Relaxed crystal structures

Ti4Ru3Cu3 (R-3m), relaxed in r2SCAN:
{"group": "R-3m", "cell": {"a": 4.15, "c": 29.225}, "sites": [["Ti", "6c", 0, 0, 0.0983], ["Ti", "6c", 0, 0, 0.3667], ["Ru", "3a", 0, 0, 0], ["Ru", "6c", 0, 0, 0.2727], ["Cu", "3b", 0, 0, 0.5], ["Cu", "6c", 0, 0, 0.1868]]}

Ti4Ru3Cu3 (P4/mmm), relaxed in r2SCAN:
{"group": "P4/mmm", "cell": {"a": 3.06, "c": 14.754}, "sites": [["Ru", "1a", 0, 0, 0], ["Ti", "2h", 0.5, 0.5, 0.1034], ["Ru", "2g", 0, 0, 0.2096], ["Ti", "2h", 0.5, 0.5, 0.3102], ["Cu", "2g", 0, 0, 0.4142], ["Cu", "1d", 0.5, 0.5, 0.5]]}

Ti4Ru3Cu3 (P21/m), relaxed in r2SCAN:
{"group": "P2_1/m", "cell": {"a": 4.365, "b": 4.321, "c": 58.099, "beta": 90.21}, "sites": [["Cu", "2e", 0.333, 0.25, 0.0007], ["Cu", "2e", 0.8173, 0.25, 0.0234], ["Cu", "2e", 0.3297, 0.25, 0.046], ["Ti", "2e", 0.8346, 0.25, 0.0699], ["Cu", "2e", 0.3268, 0.25, 0.0928], ["Cu", "2e", 0.8044, 0.25, 0.1155], ["Cu", "2e", 0.2957, 0.25, 0.138], ["Cu", "2e", 0.7795, 0.25, 0.1588], ["Ti", "2e", 0.2454, 0.25, 0.1842], ["Ru", "2e", 0.7382, 0.25, 0.2095], ["Ti", "2e", 0.238, 0.25, 0.2366], ["Ru", "2e", 0.7386, 0.25, 0.2626], ["Ti", "2e", 0.2396, 0.25, 0.2891], ["Ru", "2e", 0.7409, 0.25, 0.3154], ["Ti", "2e", 0.2422, 0.25, 0.3418], ["Ru", "2e", 0.7435, 0.25, 0.3681], ["Ti", "2e", 0.2449, 0.25, 0.3946], ["Ru", "2e", 0.7462, 0.25, 0.4209], ["Ti", "2e", 0.2475, 0.25, 0.4473], ["Ru", "2e", 0.7488, 0.25, 0.4736], ["Ti", "2e", 0.25, 0.25, 0.5], ["Ru", "2e", 0.7512, 0.25, 0.5264], ["Ti", "2e", 0.2525, 0.25, 0.5527], ["Ru", "2e", 0.7538, 0.25, 0.5791], ["Ti", "2e", 0.2552, 0.25, 0.6054], ["Ru", "2e", 0.7565, 0.25, 0.6319], ["Ti", "2e", 0.2578, 0.25, 0.6582], ["Ru", "2e", 0.7591, 0.25, 0.6846], ["Ti", "2e", 0.2605, 0.25, 0.7109], ["Ru", "2e", 0.7615, 0.25, 0.7374], ["Ti", "2e", 0.2627, 0.25, 0.7635], ["Ru", "2e", 0.7656, 0.25, 0.7904], ["Ti", "2e", 0.2775, 0.25, 0.8159], ["Cu", "2e", 0.8055, 0.25, 0.8406], ["Cu", "2e", 0.323, 0.25, 0.8621], ["Ti", "2e", 0.8278, 0.25, 0.8854], ["Cu", "2e", 0.33, 0.25, 0.9081], ["Cu", "2e", 0.8182, 0.25, 0.9311], ["Cu", "2e", 0.3317, 0.25, 0.9533], ["Ti", "2e", 0.8399, 0.25, 0.9773]]}

Ti4Ru3Cu3 (Pmma), relaxed in r2SCAN:
{"group": "Pmma", "cell": {"a": 4.278, "b": 3.078, "c": 21.028}, "sites": [["Ti", "2e", 0.25, 0, 0.0518], ["Ti", "2e", 0.25, 0, 0.8446], ["Ti", "2e", 0.25, 0, 0.2574], ["Ti", "2e", 0.25, 0, 0.6371], ["Cu", "2e", 0.25, 0, 0.4472], ["Ru", "2f", 0.25, 0.5, 0.9481], ["Ru", "2f", 0.25, 0.5, 0.1556], ["Ru", "2f", 0.25, 0.5, 0.738], ["Cu", "2f", 0.25, 0.5, 0.3553], ["Cu", "2f", 0.25, 0.5, 0.5377]]}

Ti4Ru3Cu3 (P2/m), relaxed in r2SCAN:
{"group": "P2/m", "cell": {"a": 6.702, "b": 3.071, "c": 6.761, "beta": 86.4}, "sites": [["Cu", "1a", 0, 0, 0], ["Ti", "2m", 0.1987, 0, 0.3987], ["Ti", "2m", 0.3939, 0, 0.8102], ["Ru", "1h", 0.5, 0.5, 0.5], ["Ru", "2n", 0.7003, 0.5, 0.8893], ["Cu", "2n", 0.9025, 0.5, 0.2782]]}

Ti4Ru3Cu3 (P4/mmm), no spin, relaxed in r2SCAN:
{"group": "P4/mmm", "cell": {"a": 3.055, "c": 118.519}, "sites": [["Ti", "1a", 0, 0, 0], ["Ru", "2h", 0.5, 0.5, 0.013], ["Ti", "2g", 0, 0, 0.0259], ["Ru", "2h", 0.5, 0.5, 0.0389], ["Ti", "2g", 0, 0, 0.0518], ["Ru", "2h", 0.5, 0.5, 0.0648], ["Ti", "2g", 0, 0, 0.0778], ["Ru", "2h", 0.5, 0.5, 0.0907], ["Ti", "2g", 0, 0, 0.1037], ["Ru", "2h", 0.5, 0.5, 0.1167], ["Ti", "2g", 0, 0, 0.1296], ["Ru", "2h", 0.5, 0.5, 0.1426], ["Ti", "2g", 0, 0, 0.1555], ["Ru", "2h", 0.5, 0.5, 0.1685], ["Ti", "2g", 0, 0, 0.1814], ["Ru", "2h", 0.5, 0.5, 0.1944], ["Ti", "2g", 0, 0, 0.2074], ["Ru", "2h", 0.5, 0.5, 0.2203], ["Ti", "2g", 0, 0, 0.2333], ["Ru", "2h", 0.5, 0.5, 0.2463], ["Ti", "2g", 0, 0, 0.2592], ["Ru", "2h", 0.5, 0.5, 0.2722], ["Ti", "2g", 0, 0, 0.2851], ["Ru", "2h", 0.5, 0.5, 0.2983], ["Ti", "2g", 0, 0, 0.3109], ["Cu", "2h", 0.5, 0.5, 0.3237], ["Cu", "2g", 0, 0, 0.3344], ["Cu", "2h", 0.5, 0.5, 0.3452], ["Ti", "2g", 0, 0, 0.3581], ["Cu", "2h", 0.5, 0.5, 0.3709], ["Cu", "2g", 0, 0, 0.3817], ["Cu", "2h", 0.5, 0.5, 0.3925], ["Ti", "2g", 0, 0, 0.4054], ["Cu", "2h", 0.5, 0.5, 0.4183], ["Cu", "2g", 0, 0, 0.4291], ["Cu", "2h", 0.5, 0.5, 0.4399], ["Ti", "2g", 0, 0, 0.4527], ["Cu", "2h", 0.5, 0.5, 0.4656], ["Cu", "2g", 0, 0, 0.4764], ["Cu", "2h", 0.5, 0.5, 0.4872], ["Ti", "1b", 0, 0, 0.5]]}

Ti4Ru3Cu3 (P21/m), relaxed in r2SCAN:
{"group": "P2_1/m", "cell": {"a": 4.371, "b": 4.335, "c": 28.923, "beta": 90.32}, "sites": [["Cu", "2e", 0.3208, 0.25, 0.0007], ["Cu", "2e", 0.8013, 0.25, 0.0467], ["Cu", "2e", 0.2931, 0.25, 0.0914], ["Cu", "2e", 0.7788, 0.25, 0.1335], ["Ti", "2e", 0.2486, 0.25, 0.1841], ["Ru", "2e", 0.7422, 0.25, 0.2347], ["Ti", "2e", 0.2428, 0.25, 0.289], ["Ru", "2e", 0.7441, 0.25, 0.3412], ["Ti", "2e", 0.246, 0.25, 0.3943], ["Ru", "2e", 0.7479, 0.25, 0.4471], ["Ti", "2e", 0.2499, 0.25, 0.5], ["Ru", "2e", 0.752, 0.25, 0.5528], ["Ti", "2e", 0.2541, 0.25, 0.6058], ["Ru", "2e", 0.756, 0.25, 0.6587], ["Ti", "2e", 0.2579, 0.25, 0.711], ["Ru", "2e", 0.7614, 0.25, 0.7651], ["Ti", "2e", 0.2729, 0.25, 0.8162], ["Cu", "2e", 0.7995, 0.25, 0.8657], ["Cu", "2e", 0.3162, 0.25, 0.9088], ["Ti", "2e", 0.8201, 0.25, 0.9559]]}

Ti4Ru3Cu3 (Pm), relaxed in r2SCAN:
{"group": "Pm", "cell": {"a": 4.375, "b": 4.328, "c": 57.865, "beta": 90.2}, "sites": [["Cu", "1a", 0.325, 0, 0.0005], ["Cu", "1a", 0.8328, 0, 0.0222], ["Cu", "1a", 0.3399, 0, 0.0438], ["Ti", "1a", 0.8381, 0, 0.0675], ["Cu", "1a", 0.3328, 0, 0.0895], ["Cu", "1a", 0.8083, 0, 0.1126], ["Cu", "1a", 0.2984, 0, 0.1348], ["Cu", "1a", 0.7822, 0, 0.1559], ["Ti", "1a", 0.2495, 0, 0.1812], ["Ru", "1a", 0.7423, 0, 0.2065], ["Ti", "1a", 0.2422, 0, 0.2337], ["Ru", "1a", 0.7427, 0, 0.2598], ["Ti", "1a", 0.2437, 0, 0.2864], ["Ru", "1a", 0.7449, 0, 0.3127], ["Ti", "1a", 0.2462, 0, 0.3393], ["Ru", "1a", 0.7475, 0, 0.3656], ["Ti", "1a", 0.2488, 0, 0.3922], ["Ru", "1a", 0.7501, 0, 0.4186], ["Ti", "1a", 0.2514, 0, 0.4451], ["Ru", "1a", 0.7527, 0, 0.4715], ["Ti", "1a", 0.254, 0, 0.498], ["Ru", "1a", 0.7552, 0, 0.5244], ["Ti", "1a", 0.2565, 0, 0.5509], ["Ru", "1a", 0.7578, 0, 0.5773], ["Ti", "1a", 0.2592, 0, 0.6037], ["Ru", "1a", 0.7605, 0, 0.6303], ["Ti", "1a", 0.2618, 0, 0.6566], ["Ru", "1a", 0.763, 0, 0.6832], ["Ti", "1a", 0.2643, 0, 0.7095], ["Ru", "1a", 0.7655, 0, 0.7361], ["Ti", "1a", 0.267, 0, 0.7622], ["Ru", "1a", 0.7693, 0, 0.7893], ["Ti", "1a", 0.2777, 0, 0.8147], ["Cu", "1a", 0.7994, 0, 0.84], ["Cu", "1a", 0.309, 0, 0.8611], ["Ti", "1a", 0.8027, 0, 0.8858], ["Cu", "1a", 0.3261, 0, 0.9101], ["Cu", "1a", 0.8379, 0, 0.9316], ["Ti", "1a", 0.3404, 0, 0.9553], ["Cu", "1a", 0.8398, 0, 0.9774], ["Ti", "1b", 0.6753, 0.5, -0.0012], ["Cu", "1b", 0.1739, 0.5, 0.0225], ["Cu", "1b", 0.6812, 0.5, 0.0441], ["Cu", "1b", 0.1895, 0.5, 0.0658], ["Cu", "1b", 0.676, 0.5, 0.0889], ["Ti", "1b", 0.1773, 0.5, 0.1112], ["Cu", "1b", 0.682, 0.5, 0.1347], ["Cu", "1b", 0.1994, 0.5, 0.1563], ["Ti", "1b", 0.7269, 0.5, 0.1811], ["Ru", "1b", 0.2386, 0.5, 0.2067], ["Ti", "1b", 0.7415, 0.5, 0.2337], ["Ru", "1b", 0.2426, 0.5, 0.2598], ["Ti", "1b", 0.7437, 0.5, 0.2864], ["Ru", "1b", 0.245, 0.5, 0.3128], ["Ti", "1b", 0.7462, 0.5, 0.3393], ["Ru", "1b", 0.2475, 0.5, 0.3657], ["Ti", "1b", 0.7487, 0.5, 0.3922], ["Ru", "1b", 0.2501, 0.5, 0.4186], ["Ti", "1b", 0.7514, 0.5, 0.4451], ["Ru", "1b", 0.2527, 0.5, 0.4715], ["Ti", "1b", 0.754, 0.5, 0.498], ["Ru", "1b", 0.2552, 0.5, 0.5244], ["Ti", "1b", 0.7565, 0.5, 0.5509], ["Ru", "1b", 0.2578, 0.5, 0.5773], ["Ti", "1b", 0.7592, 0.5, 0.6037], ["Ru", "1b", 0.2605, 0.5, 0.6303], ["Ti", "1b", 0.7618, 0.5, 0.6566], ["Ru", "1b", 0.2631, 0.5, 0.6832], ["Ti", "1b", 0.7643, 0.5, 0.7095], ["Ru", "1b", 0.2655, 0.5, 0.7361], ["Ti", "1b", 0.7663, 0.5, 0.7622], ["Ru", "1b", 0.2666, 0.5, 0.7893], ["Ti", "1b", 0.7608, 0.5, 0.8148], ["Cu", "1b", 0.2417, 0.5, 0.84], ["Cu", "1b", 0.7338, 0.5, 0.8611], ["Ti", "1b", 0.2436, 0.5, 0.8857], ["Cu", "1b", 0.7169, 0.5, 0.9103], ["Cu", "1b", 0.2067, 0.5, 0.9316], ["Cu", "1b", 0.7019, 0.5, 0.9537], ["Cu", "1b", 0.1797, 0.5, 0.9768]]}

Ti4Ru3Cu3 (Pnma), relaxed in r2SCAN:
{"group": "Pnma", "cell": {"a": 57.868, "b": 4.333, "c": 4.372}, "sites": [["Ti", "4c", 0.022, 0.25, 0.177], ["Ti", "4c", 0.0919, 0.25, 0.72], ["Ti", "4c", 0.1445, 0.25, 0.7313], ["Ti", "4c", 0.1971, 0.25, 0.7311], ["Ti", "4c", 0.25, 0.25, 0.7311], ["Ti", "4c", 0.3029, 0.25, 0.7312], ["Ti", "4c", 0.3555, 0.25, 0.732], ["Ti", "4c", 0.408, 0.25, 0.7416], ["Ru", "4c", 0.1175, 0.25, 0.2298], ["Ru", "4c", 0.1706, 0.25, 0.2313], ["Ru", "4c", 0.2236, 0.25, 0.2311], ["Ru", "4c", 0.2765, 0.25, 0.2311], ["Ru", "4c", 0.3294, 0.25, 0.2314], ["Ru", "4c", 0.3827, 0.25, 0.2335], ["Cu", "4c", 0.0456, 0.25, 0.6797], ["Cu", "4c", 0.0671, 0.25, 0.1949], ["Cu", "4c", 0.4333, 0.25, 0.2739], ["Cu", "4c", 0.4543, 0.25, 0.7899], ["Cu", "4c", 0.4767, 0.25, 0.2999], ["Cu", "4c", 0.4997, 0.25, 0.8216]]}
